Relaxed crystal structures

ScAsO3 (P21/m), relaxed in r2SCAN:
{"group": "P2_1/m", "cell": {"a": 5.191, "b": 5.724, "c": 5.483, "beta": 89.67}, "sites": [["Sc", "2e", -0.024, 0.25, 0.3613], ["As", "2e", 0.6104, 0.25, 0.7935], ["O", "2e", 0.787, 0.25, 1.0609], ["O", "4f", 0.2157, -0.0308, 0.3762]]}

LaSbO3 (P21/m), relaxed in r2SCAN:
{"group": "P2_1/m", "cell": {"a": 4.187, "b": 5.499, "c": 7.058, "beta": 97.11}, "sites": [["La", "2e", 0.2195, 0.25, 0.3591], ["Sb", "2e", 0.3293, 0.25, 0.8517], ["O", "2e", 0.8137, 0.25, 0.8032], ["O", "4f", 0.2821, -0.0039, 0.6527]]}

BaTeO3 (P21/m), relaxed in r2SCAN:
{"group": "P2_1/m", "cell": {"a": 4.638, "b": 5.937, "c": 7.102, "beta": 106.33}, "sites": [["Ba", "2e", 0.1608, 0.25, 0.3107], ["Te", "2e", 0.4292, 0.25, 0.8505], ["O", "2e", 0.8453, 0.25, 0.8872], ["O", "4f", 0.3223, 0.0123, 0.672]]}

BaTeO3 (P21/m), relaxed in HSEsol:
{"group": "P2_1/m", "cell": {"a": 4.529, "b": 5.906, "c": 7.006, "beta": 105.95}, "sites": [["Ba", "2e", 0.1632, 0.25, 0.3126], ["Te", "2e", 0.4285, 0.25, 0.8535], ["O", "2e", 0.8507, 0.25, 0.8882], ["O", "4f", 0.3221, 0.0138, 0.6741]]}

ScSbO3 (Pmmn), relaxed in r2SCAN:
{"group": "Pmmn", "origin": 2, "cell": {"a": 3.883, "b": 5.193, "c": 6.528}, "sites": [["Sc", "2a", 0.25, 0.25, 0.0974], ["Sb", "2a", 0.25, 0.25, 0.629], ["O", "2b", 0.25, 0.75, 0.2904], ["O", "4e", 0.25, 0.5153, 0.8535]]}

YAsO3 (P21/m), relaxed in r2SCAN:
{"group": "P2_1/m", "cell": {"a": 4.275, "b": 5.182, "c": 5.86, "beta": 104.65}, "sites": [["Y", "2e", 0.1555, 0.25, 0.3032], ["As", "2e", 0.4148, 0.25, 0.861], ["O", "2e", 0.8343, 0.25, 0.8896], ["O", "4f", 0.2989, -0.0003, 0.652]]}

YAsO3 (R3m), relaxed in r2SCAN:
{"group": "R3m", "cell": {"a": 6.092, "c": 8.114}, "sites": [["Y", "3a", 0, 0, 0], ["As", "3a", 0, 0, 0.3554], ["O", "9b", 0.1922, 0.8078, 0.8983]]}

ScAsO3 (R3m), relaxed in HSEsol:
{"group": "R3m", "cell": {"a": 5.699, "c": 7.543}, "sites": [["Sc", "3a", 0, 0, 0], ["As", "3a", 0, 0, 0.3625], ["O", "9b", 0.186, 0.814, 0.8909]]}
